Relaxed structures from a DFT study of RuCpEt(CO)2 adsorbed on Co(0001), with a full layer of H in fcc hollows

They can include metastable forms and reference structures, such as a clean host or a free molecule. Learned potentials proposed many of the starting structures, and made any amorphous part.

A slab (C9Co64H26O2Ru, net moment 115.7 μB), relaxed in r2SCAN+rVV10 with the first 32 atoms held:
102
Lattice="9.8533 0 0 -4.9267 8.5332 0 0 0 28" pbc="T T F"
Co 0 1.422 5
Co 2.463 1.422 5
Co 4.927 1.422 5
Co 7.39 1.422 5
Co -1.232 3.555 5
Co 1.232 3.555 5
Co 3.695 3.555 5
Co 6.158 3.555 5
Co -2.463 5.689 5
Co 0 5.689 5
Co 2.463 5.689 5
Co 4.927 5.689 5
Co -3.695 7.822 5
Co -1.232 7.822 5
Co 1.232 7.822 5
Co 3.695 7.822 5
Co 1.232 0.711 7.001
Co 3.695 0.711 7.001
Co 6.158 0.711 7.001
Co 8.622 0.711 7.001
Co 0 2.844 7.001
Co 2.463 2.844 7.001
Co 4.927 2.844 7.001
Co 7.39 2.844 7.001
Co -1.232 4.978 7.001
Co 1.232 4.978 7.001
Co 3.695 4.978 7.001
Co 6.158 4.978 7.001
Co -2.463 7.111 7.001
Co 0 7.111 7.001
Co 2.463 7.111 7.001
Co 4.927 7.111 7.001
Co -0.026 1.437 9.052
Co 2.438 1.437 9.053
Co 4.902 1.437 9.055
Co 7.365 1.437 9.055
Co -1.258 3.57 9.053
Co 1.206 3.569 9.053
Co 3.671 3.57 9.054
Co 6.133 3.569 9.055
Co -2.489 5.703 9.052
Co -0.025 5.703 9.052
Co 2.439 5.703 9.054
Co 4.902 5.702 9.055
Co -3.72 7.836 9.052
Co -1.256 7.837 9.052
Co 1.208 7.837 9.054
Co 3.67 7.837 9.055
Co 1.205 0.724 11.029
Co 3.667 0.724 11.033
Co 6.138 0.725 11.038
Co 8.595 0.725 11.04
Co -0.028 2.858 11.033
Co 2.44 2.862 11.031
Co 4.904 2.861 11.04
Co 7.366 2.858 11.039
Co -1.256 4.992 11.031
Co 1.209 4.99 11.036
Co 3.672 4.99 11.04
Co 6.133 4.988 11.038
Co -2.488 7.125 11.03
Co -0.022 7.123 11.029
Co 2.439 7.127 11.039
Co 4.902 7.125 11.031
H 4.914 0.006 11.95
H 1.21 2.145 11.943
H 6.146 6.406 11.95
H 2.425 0.005 11.951
H 7.371 0.01 11.972
H 9.833 0.021 11.956
H 3.674 2.15 11.953
H 6.135 2.144 11.967
H 8.602 2.144 11.968
H -0.019 4.277 11.957
H 2.441 4.281 11.965
H 4.906 4.282 11.972
H 7.369 4.281 11.963
H -1.252 6.422 11.951
H 1.209 6.41 11.959
H 3.669 6.41 11.958
H 3.532 0.451 13.852
H -1.186 5.225 13.948
H 1.233 1.369 14.345
H 2.438 2.654 14.273
H 0.524 7.258 14.319
O 5.141 7.134 14.538
C 2.131 1.759 14.832
C 3.246 0.733 14.869
C -0.898 5.646 14.899
C -3.679 7.26 15.037
C 0.014 6.71 15.098
H 4.133 1.152 15.355
H 1.843 2.089 15.833
Ru -2.035 7.397 15.874
C -1.359 5.208 16.181
H -2.054 4.404 16.364
C 0.111 6.959 16.496
H 0.739 7.696 16.971
C -0.738 6.018 17.16
C -2.812 8.345 17.255
O 1.641 0.37 18.145
H -0.882 5.945 18.227

A slab (C9Co64H26O2Ru, net moment 115.7 μB), relaxed in r2SCAN+rVV10 with the first 32 atoms held:
102
Lattice="9.8533 0 0 -4.9267 8.5332 0 0 0 28" pbc="T T F"
Co 0 1.422 5
Co 2.463 1.422 5
Co 4.927 1.422 5
Co 7.39 1.422 5
Co -1.232 3.555 5
Co 1.232 3.555 5
Co 3.695 3.555 5
Co 6.158 3.555 5
Co -2.463 5.689 5
Co 0 5.689 5
Co 2.463 5.689 5
Co 4.927 5.689 5
Co -3.695 7.822 5
Co -1.232 7.822 5
Co 1.232 7.822 5
Co 3.695 7.822 5
Co 1.232 0.711 7.001
Co 3.695 0.711 7.001
Co 6.158 0.711 7.001
Co 8.622 0.711 7.001
Co 0 2.844 7.001
Co 2.463 2.844 7.001
Co 4.927 2.844 7.001
Co 7.39 2.844 7.001
Co -1.232 4.978 7.001
Co 1.232 4.978 7.001
Co 3.695 4.978 7.001
Co 6.158 4.978 7.001
Co -2.463 7.111 7.001
Co 0 7.111 7.001
Co 2.463 7.111 7.001
Co 4.927 7.111 7.001
Co -0.026 1.436 9.055
Co 2.437 1.436 9.054
Co 4.902 1.436 9.055
Co 7.365 1.437 9.056
Co -1.257 3.568 9.055
Co 1.206 3.569 9.052
Co 3.67 3.569 9.054
Co 6.133 3.569 9.055
Co -2.489 5.702 9.053
Co -0.026 5.702 9.052
Co 2.439 5.703 9.052
Co 4.903 5.703 9.053
Co -3.721 7.837 9.053
Co -1.256 7.837 9.05
Co 1.207 7.837 9.053
Co 3.669 7.836 9.053
Co 1.205 0.724 11.038
Co 3.668 0.728 11.038
Co 6.134 0.726 11.03
Co 8.599 0.725 11.04
Co -0.025 2.853 11.036
Co 2.442 2.852 11.036
Co 4.899 2.857 11.043
Co 7.367 2.86 11.042
Co -1.259 4.987 11.03
Co 1.207 4.999 11.032
Co 3.676 4.99 11.027
Co 6.134 4.989 11.041
Co -2.491 7.128 11.027
Co -0.016 7.123 11.031
Co 2.431 7.122 11.038
Co 4.903 7.128 11.035
H 4.895 0.006 11.948
H -0.01 4.271 11.946
H 2.439 4.277 11.942
H -1.251 6.42 11.932
H 3.674 6.416 11.95
H 2.442 0.014 11.958
H 7.374 0.007 11.955
H 9.833 0.009 11.97
H 1.21 2.146 11.964
H 3.675 2.143 11.976
H 6.137 2.149 11.96
H 8.6 2.145 11.971
H 4.906 4.278 11.968
H 7.365 4.281 11.971
H 1.207 6.41 11.982
H 6.134 6.409 11.955
H -0.616 5.354 13.876
H 3.173 5.346 13.974
H 1.216 3.544 14.303
H -2.872 6.327 14.322
H -1.651 7.596 14.361
O 6.026 0.217 14.55
C 2.759 5.026 14.918
C -0.906 5.623 14.895
C -1.987 6.685 14.864
C 1.735 4.065 15.094
C 1.014 7.716 15.056
H -1.277 4.717 15.383
Ru 0.948 6.067 15.893
H -2.314 6.968 15.868
C 3.164 5.489 16.209
H 3.935 6.217 16.409
C 1.481 3.935 16.489
H 0.77 3.267 16.948
C 2.376 4.816 17.172
C -0.031 6.795 17.278
H 2.436 4.95 18.241
O -0.612 7.234 18.171

A slab (C9Co64H26O2Ru, net moment 115.7 μB), relaxed in r2SCAN+rVV10 with the first 32 atoms held:
102
Lattice="9.8533 0 0 -4.9267 8.5332 0 0 0 28" pbc="T T F"
Co 0 1.422 5
Co 2.463 1.422 5
Co 4.927 1.422 5
Co 7.39 1.422 5
Co -1.232 3.555 5
Co 1.232 3.555 5
Co 3.695 3.555 5
Co 6.158 3.555 5
Co -2.463 5.689 5
Co 0 5.689 5
Co 2.463 5.689 5
Co 4.927 5.689 5
Co -3.695 7.822 5
Co -1.232 7.822 5
Co 1.232 7.822 5
Co 3.695 7.822 5
Co 1.232 0.711 7.001
Co 3.695 0.711 7.001
Co 6.158 0.711 7.001
Co 8.622 0.711 7.001
Co 0 2.844 7.001
Co 2.463 2.844 7.001
Co 4.927 2.844 7.001
Co 7.39 2.844 7.001
Co -1.232 4.978 7.001
Co 1.232 4.978 7.001
Co 3.695 4.978 7.001
Co 6.158 4.978 7.001
Co -2.463 7.111 7.001
Co 0 7.111 7.001
Co 2.463 7.111 7.001
Co 4.927 7.111 7.001
Co 2.438 1.437 9.05
Co -0.027 1.437 9.052
Co 4.903 1.437 9.052
Co 7.366 1.437 9.054
Co -1.257 3.569 9.054
Co 1.207 3.569 9.054
Co 3.671 3.57 9.056
Co 6.134 3.569 9.054
Co -2.488 5.702 9.053
Co -0.024 5.702 9.052
Co 2.439 5.703 9.056
Co 4.902 5.703 9.053
Co -3.72 7.835 9.052
Co -1.256 7.836 9.051
Co 1.208 7.836 9.053
Co 3.67 7.837 9.055
Co 1.198 0.725 11.026
Co 3.674 0.733 11.03
Co 6.135 0.722 11.03
Co 8.601 0.723 11.044
Co -0.027 2.862 11.033
Co 2.445 2.857 11.034
Co 4.899 2.86 11.041
Co 7.368 2.86 11.036
Co -1.253 4.986 11.036
Co 1.206 4.99 11.039
Co 3.673 4.992 11.042
Co 6.133 4.983 11.034
Co -2.486 7.125 11.024
Co -0.019 7.123 11.029
Co 2.44 7.125 11.039
Co 4.896 7.13 11.036
H 2.441 0.041 11.928
H 4.896 0.002 11.949
H 1.208 2.144 11.941
H -1.235 6.401 11.943
H 6.121 6.401 11.934
H 7.368 0.013 11.966
H 9.839 0.012 11.976
H 3.678 2.142 11.975
H 6.137 2.147 11.954
H 8.601 2.144 11.965
H -0.019 4.278 11.971
H 2.439 4.279 11.963
H 4.907 4.275 11.972
H 7.372 4.285 11.964
H 1.211 6.412 11.961
H 3.674 6.413 11.969
H -2.383 7.3 13.641
H 5.29 1.127 14.015
H 0.2 6.994 14.253
H 6.626 5.048 14.388
H -3.878 7.429 14.547
C -2.823 7.158 14.631
O 1.439 2.225 14.696
C 5.192 0.577 14.939
C 2.086 1.378 15.137
H -1.642 5.381 15.077
C -2.683 5.714 15.072
C 0.196 7.703 15.068
Ru 3.152 0.049 15.859
H -3.086 5.55 16.074
C 5.135 1.147 16.252
C 0.074 7.386 16.449
H 5.174 2.199 16.487
H 0.02 6.396 16.874
C -3.056 8.242 17.144
C 5.017 0.085 17.177
O -3.849 8.023 17.95
H 4.949 0.184 18.25

A slab (C9Co64H26O2Ru, net moment 115.7 μB), relaxed in r2SCAN+rVV10 with the first 32 atoms held:
102
Lattice="9.8533 0 0 -4.9267 8.5332 0 0 0 28" pbc="T T F"
Co 0 1.422 5
Co 2.463 1.422 5
Co 4.927 1.422 5
Co 7.39 1.422 5
Co -1.232 3.555 5
Co 1.232 3.555 5
Co 3.695 3.555 5
Co 6.158 3.555 5
Co -2.463 5.689 5
Co 0 5.689 5
Co 2.463 5.689 5
Co 4.927 5.689 5
Co -3.695 7.822 5
Co -1.232 7.822 5
Co 1.232 7.822 5
Co 3.695 7.822 5
Co 1.232 0.711 7.001
Co 3.695 0.711 7.001
Co 6.158 0.711 7.001
Co 8.622 0.711 7.001
Co 0 2.844 7.001
Co 2.463 2.844 7.001
Co 4.927 2.844 7.001
Co 7.39 2.844 7.001
Co -1.232 4.978 7.001
Co 1.232 4.978 7.001
Co 3.695 4.978 7.001
Co 6.158 4.978 7.001
Co -2.463 7.111 7.001
Co 0 7.111 7.001
Co 2.463 7.111 7.001
Co 4.927 7.111 7.001
Co 2.438 1.437 9.05
Co 3.67 3.571 9.05
Co -0.026 1.438 9.056
Co 4.902 1.437 9.053
Co 7.365 1.437 9.055
Co -1.257 3.571 9.055
Co 1.204 3.571 9.051
Co 6.134 3.571 9.054
Co -2.488 5.704 9.054
Co -0.026 5.705 9.053
Co 2.437 5.705 9.052
Co 4.902 5.705 9.051
Co -3.72 7.837 9.055
Co -1.257 7.836 9.053
Co 1.206 7.837 9.055
Co 3.67 7.838 9.056
Co 1.206 0.729 11.034
Co 3.674 0.717 11.027
Co 6.133 0.722 11.04
Co 8.596 0.726 11.041
Co -0.025 2.856 11.039
Co 2.43 2.86 11.028
Co 4.902 2.859 11.024
Co 7.37 2.861 11.038
Co -1.259 4.994 11.037
Co 1.21 4.993 11.03
Co 3.667 4.997 11.027
Co 6.139 4.999 11.035
Co -2.489 7.122 11.036
Co -0.026 7.13 11.042
Co 2.439 7.127 11.035
Co 4.906 7.125 11.04
H 2.446 0.01 11.947
H 3.647 2.131 11.927
H 6.15 2.14 11.948
H 4.904 4.303 11.935
H 4.905 0.019 11.975
H 7.368 0.012 11.967
H 9.831 0.01 11.964
H 8.602 2.147 11.971
H 1.212 2.154 11.968
H -0.023 4.279 11.954
H 2.456 4.275 11.954
H 7.363 4.279 11.967
H -1.252 6.414 11.967
H 1.209 6.412 11.96
H 3.673 6.413 11.957
H 6.137 6.415 11.974
H 4.562 3.037 13.659
H 1.287 4.584 13.98
H 3.775 5.534 14.298
H 6.945 3.22 14.445
H 5.055 1.627 14.579
O 1.859 0.599 14.656
C 4.857 2.699 14.655
C 1.804 4.708 14.92
C 2.352 1.538 15.11
C 6.102 3.433 15.117
H 5.965 4.518 15.122
C 3.11 5.225 15.092
Ru 3.104 3.056 15.855
H 6.405 3.134 16.123
C 1.273 4.403 16.215
H 0.293 4.002 16.418
C 3.411 5.227 16.481
H 4.323 5.581 16.935
C 3.921 2.025 17.149
C 2.262 4.723 17.172
O 4.435 1.392 17.963
H 2.171 4.606 18.241

A slab (C9Co64H26O2Ru, net moment 98.7 μB), relaxed in rev-vdW-DF2 with the first 32 atoms held:
102
Lattice="9.8918 0 0 -4.9459 8.5665 0 0 0 28.1092" pbc="T T F"
Co 0 1.428 5.019
Co 2.473 1.428 5.019
Co 4.946 1.428 5.019
Co 7.419 1.428 5.019
Co -1.237 3.569 5.019
Co 1.237 3.569 5.019
Co 3.709 3.569 5.019
Co 6.182 3.569 5.019
Co -2.473 5.711 5.019
Co 0 5.711 5.019
Co 2.473 5.711 5.019
Co 4.946 5.711 5.019
Co -3.709 7.853 5.019
Co -1.237 7.853 5.019
Co 1.237 7.853 5.019
Co 3.709 7.853 5.019
Co 1.237 0.714 7.028
Co 3.709 0.714 7.028
Co 6.182 0.714 7.028
Co 8.656 0.714 7.028
Co 0 2.855 7.028
Co 2.473 2.855 7.028
Co 4.946 2.855 7.028
Co 7.419 2.855 7.028
Co -1.237 4.997 7.028
Co 1.237 4.997 7.028
Co 3.709 4.997 7.028
Co 6.182 4.997 7.028
Co -2.473 7.139 7.028
Co 0 7.139 7.028
Co 2.473 7.139 7.028
Co 4.946 7.139 7.028
Co -0.002 1.429 9.047
Co 2.472 1.429 9.048
Co 4.945 1.429 9.05
Co 7.418 1.429 9.048
Co -1.238 3.57 9.047
Co 1.235 3.57 9.047
Co 3.709 3.571 9.049
Co 6.181 3.57 9.048
Co -2.475 5.711 9.046
Co -0.001 5.711 9.045
Co 2.472 5.712 9.049
Co 4.945 5.711 9.049
Co -3.711 7.854 9.046
Co -1.237 7.854 9.046
Co 1.236 7.854 9.047
Co 3.708 7.854 9.049
Co 1.233 0.715 11.026
Co 3.707 0.714 11.03
Co 6.183 0.715 11.031
Co 8.654 0.715 11.031
Co -0.002 2.856 11.029
Co 2.471 2.858 11.028
Co 4.945 2.858 11.032
Co 7.417 2.856 11.032
Co -1.238 4.998 11.024
Co 1.236 4.998 11.029
Co 3.708 4.999 11.033
Co 6.179 4.998 11.03
Co -2.478 7.14 11.024
Co 0.001 7.14 11.024
Co 2.472 7.14 11.032
Co 4.944 7.14 11.029
H 1.231 2.142 11.946
H 3.705 2.148 11.948
H -0.004 4.286 11.949
H -1.24 6.436 11.939
H -2.49 8.564 11.946
H 0.002 8.563 11.946
H -0.003 0.008 11.951
H 7.416 0.002 11.957
H 6.176 2.143 11.956
H 8.652 2.145 11.956
H 2.466 4.287 11.955
H 4.942 4.288 11.958
H 7.414 4.288 11.95
H -3.708 6.425 11.95
H 1.229 6.427 11.951
H 3.702 6.427 11.954
H 3.616 0.37 13.874
H -1.293 5.223 13.953
H 2.709 2.664 14.326
H 1.402 1.469 14.438
H 0.554 7.138 14.395
O 5.154 7.292 14.638
C 3.387 0.68 14.907
C 2.349 1.79 14.901
C -0.99 5.605 14.924
C -3.686 7.362 15.127
C -0.006 6.603 15.16
H 4.326 1.035 15.363
H 2.115 2.147 15.916
Ru -2.013 7.4 15.94
C -1.493 5.164 16.196
H -2.248 4.399 16.352
C 0.095 6.808 16.569
H 0.775 7.49 17.072
C -0.826 5.906 17.204
C -2.699 8.404 17.342
O 1.832 0.428 18.251
H -0.984 5.81 18.275

A slab (C9Co64H26O2Ru, net moment 100.5 μB), relaxed in vdW-DF2 with the first 32 atoms held:
102
Lattice="10.2031 0 0 -5.1016 8.8362 0 0 0 28.994" pbc="T T F"
Co 0 1.472 5.178
Co 2.55 1.472 5.178
Co 5.102 1.472 5.178
Co 7.652 1.472 5.178
Co -1.276 3.681 5.178
Co 1.276 3.681 5.178
Co 3.826 3.681 5.178
Co 6.377 3.681 5.178
Co -2.55 5.891 5.178
Co 0 5.891 5.178
Co 2.55 5.891 5.178
Co 5.102 5.891 5.178
Co -3.826 8.1 5.178
Co -1.276 8.1 5.178
Co 1.276 8.1 5.178
Co 3.826 8.1 5.178
Co 1.276 0.736 7.25
Co 3.826 0.736 7.25
Co 6.377 0.736 7.25
Co 8.928 0.736 7.25
Co 0 2.945 7.25
Co 2.55 2.945 7.25
Co 5.102 2.945 7.25
Co 7.652 2.945 7.25
Co -1.276 5.155 7.25
Co 1.276 5.155 7.25
Co 3.826 5.155 7.25
Co 6.377 5.155 7.25
Co -2.55 7.363 7.25
Co 0 7.363 7.25
Co 2.55 7.363 7.25
Co 5.102 7.363 7.25
Co -0.004 1.474 9.332
Co 2.548 1.475 9.332
Co 5.099 1.475 9.334
Co 7.649 1.474 9.334
Co -1.279 3.682 9.331
Co 1.272 3.683 9.333
Co 3.824 3.683 9.334
Co 6.374 3.682 9.333
Co -2.555 5.891 9.329
Co -0.002 5.892 9.33
Co 2.548 5.892 9.335
Co 5.098 5.891 9.334
Co -3.83 8.101 9.331
Co -1.278 8.101 9.33
Co 1.273 8.102 9.333
Co 3.822 8.101 9.334
Co 1.268 0.739 11.374
Co 3.821 0.738 11.376
Co 6.374 0.738 11.382
Co 8.923 0.739 11.383
Co -0.005 2.947 11.379
Co 2.546 2.949 11.378
Co 5.097 2.949 11.383
Co 7.647 2.946 11.382
Co -1.28 5.156 11.369
Co 1.272 5.157 11.381
Co 3.821 5.156 11.383
Co 6.371 5.156 11.379
Co -2.558 7.365 11.371
Co -0.002 7.366 11.374
Co 2.545 7.366 11.383
Co 5.097 7.366 11.378
H 2.535 0 12.259
H 5.095 0 12.268
H 7.645 0.004 12.277
H 10.196 0.009 12.269
H 1.266 2.212 12.265
H 3.817 2.214 12.268
H 6.368 2.213 12.276
H 8.92 2.214 12.276
H -0.009 4.423 12.267
H 2.541 4.422 12.276
H 5.094 4.425 12.277
H 7.645 4.424 12.268
H -3.827 6.629 12.265
H -1.284 6.636 12.258
H 1.263 6.632 12.276
H 3.814 6.63 12.27
H 3.61 0.242 14.394
H -1.366 5.279 14.364
H 1.347 1.294 14.842
H 2.622 2.512 14.843
H 0.419 7.215 14.921
O 5.236 7.29 14.976
C -1.103 5.635 15.346
C 3.32 0.529 15.407
C 2.248 1.623 15.369
C -3.936 7.379 15.509
C -0.147 6.648 15.644
H 4.212 0.882 15.931
H 1.95 1.94 16.371
Ru -2.264 7.44 16.394
C -1.618 5.126 16.591
H -2.346 4.337 16.698
C -0.09 6.802 17.064
C -0.996 5.843 17.644
H 0.56 7.469 17.607
C -3.006 8.397 17.845
H -1.169 5.699 18.698
O 1.657 0.11 18.77
